Relaxed structures: CoAl(110) on Ti-ended Ti2SC(0001) (211 MAX structure)

The metal film is strained to fit the substrate, and the learned potential PET-MAD placed it. DFT then relaxed the substrate's upper half and the film's two nearest planes, with the rest of the film rigid.

The interface (16 Al, 10 C, 16 Co, 10 S and 20 Ti atoms), relaxed in r2SCAN+rVV10:
72
Lattice="-4.7932 2.7673 0 -1.5977 -8.302 0 0 0 28.8213" pbc="T T F"
S -4.793 -4.612 5.5
S -1.598 -4.612 5.5
S -3.196 -1.845 5.5
S -4.793 0.923 5.5
S -1.598 0.923 5.5
Ti -1.599 -6.457 7.005
Ti -3.196 -3.69 7.005
Ti -4.794 -0.922 7.005
Ti -1.599 -0.922 7.005
Ti -3.196 1.845 7.005
C -3.196 -5.534 8.258
C -4.793 -2.767 8.258
C -1.598 -2.767 8.258
C -3.196 0 8.258
C 0 0 8.258
Ti -4.793 -4.612 9.351
Ti -1.598 -4.612 9.351
Ti -3.195 -1.845 9.351
Ti -4.793 0.923 9.351
Ti -1.598 0.922 9.351
S -4.786 -6.46 11.052
S -1.592 -6.463 11.052
S -3.191 -3.693 11.054
S -4.787 -0.927 11.053
S -1.593 -0.927 11.054
Ti -4.77 -4.622 12.744
Ti -1.6 -4.615 12.735
Ti -3.174 -1.858 12.737
Ti -4.791 0.924 12.736
Ti -1.579 0.907 12.744
C -4.788 -2.779 13.843
C -3.182 0 13.845
C -3.18 -5.544 13.876
C -1.572 -2.783 13.891
C -4.779 2.757 13.876
Ti -4.765 -0.942 14.907
Ti -1.562 -6.434 14.957
Ti -3.194 -3.694 14.991
Ti -1.592 -0.922 14.992
Ti -3.197 1.801 14.96
Co -5.719 -2.656 17.191
Co -3.735 0.78 17.194
Al -3.13 -6.486 17.294
Al -5.512 -5.082 17.293
Co -3.324 -4.086 17.302
Al -1.148 -3.002 17.279
Al -3.495 -1.649 17.255
Co -1.299 -0.575 17.299
Co -1.912 -7.164 19.304
Co -4.317 -5.793 19.304
Al -2.101 -4.756 19.268
Al -4.523 -3.356 19.262
Co -2.316 -2.327 19.288
Co -4.711 -0.946 19.299
Al -2.528 0.098 19.262
Al -4.899 1.469 19.268
Al -3.111 -6.48 21.284
Al -5.508 -5.096 21.284
Co -3.311 -4.059 21.284
Al -1.114 -3.021 21.284
Co -5.707 -2.675 21.284
Al -3.511 -1.637 21.284
Co -1.314 -0.6 21.284
Co -3.71 0.784 21.284
Co -1.913 -7.172 23.276
Co -4.309 -5.788 23.276
Al -2.113 -4.751 23.276
Al -4.509 -3.367 23.276
Co -2.312 -2.329 23.276
Co -4.709 -0.946 23.276
Al -2.512 0.092 23.276
Al -4.908 1.476 23.276

The substrate's slab alone (10 C, 10 S and 20 Ti atoms), relaxed in r2SCAN+rVV10:
40
Lattice="-4.7932 2.7673 0 -1.5977 -8.302 0 0 0 28.8213" pbc="T T F"
S -4.793 -4.612 5.5
S -1.598 -4.612 5.5
S -3.196 -1.845 5.5
S -4.793 0.923 5.5
S -1.598 0.923 5.5
Ti -1.599 -6.457 7.005
Ti -3.196 -3.69 7.005
Ti -4.794 -0.922 7.005
Ti -1.599 -0.922 7.005
Ti -3.196 1.845 7.005
C -3.196 -5.534 8.258
C -4.793 -2.767 8.258
C -1.598 -2.767 8.258
C -3.196 0 8.258
C 0 0 8.258
Ti -4.793 -4.612 9.351
Ti -1.598 -4.612 9.351
Ti -3.195 -1.845 9.351
Ti -4.793 0.923 9.351
Ti -1.598 0.922 9.351
S -1.598 -6.457 11.041
S -3.195 -3.69 11.041
S -4.793 -0.922 11.041
S -1.598 -0.922 11.041
S -3.195 1.845 11.041
Ti -4.793 -4.612 12.718
Ti -1.598 -4.612 12.718
Ti -3.195 -1.845 12.718
Ti -4.793 0.922 12.718
Ti -1.598 0.922 12.718
C -3.195 -5.535 13.901
C -4.793 -2.768 13.901
C -1.598 -2.768 13.901
C -3.195 0 13.901
C 0 0 13.901
Ti -1.598 -6.457 14.904
Ti -3.196 -3.69 14.904
Ti -4.794 -0.923 14.904
Ti -1.598 -0.923 14.904
Ti -3.196 1.845 14.904

The strained film alone (16 Al and 16 Co atoms), relaxed in r2SCAN+rVV10:
32
Lattice="-4.7932 2.7673 0 -1.5977 -8.302 0 0 0 28.8213" pbc="T T F"
Al -2.85 -6.63 17.025
Al -5.247 -5.246 17.025
Al -0.853 -3.171 17.025
Al -3.249 -1.787 17.025
Co -3.05 -4.209 17.202
Co -5.446 -2.825 17.202
Co -1.053 -0.749 17.202
Co -3.449 0.634 17.202
Co -1.652 -7.322 19.142
Co -4.048 -5.938 19.142
Al -1.852 -4.901 19.118
Al -4.248 -3.517 19.118
Co -2.051 -2.479 19.142
Co -4.448 -1.095 19.142
Al -2.251 -0.058 19.118
Al -4.648 1.326 19.118
Al -2.85 -6.63 21.125
Al -5.247 -5.247 21.125
Co -3.05 -4.209 21.125
Al -0.853 -3.171 21.125
Co -5.447 -2.825 21.125
Al -3.25 -1.788 21.125
Co -1.053 -0.75 21.125
Co -3.45 0.634 21.125
Co -1.652 -7.322 23.118
Co -4.049 -5.939 23.118
Al -1.852 -4.901 23.118
Al -4.248 -3.517 23.118
Co -2.052 -2.479 23.118
Co -4.448 -1.096 23.118
Al -2.251 -0.058 23.118
Al -4.648 1.326 23.118
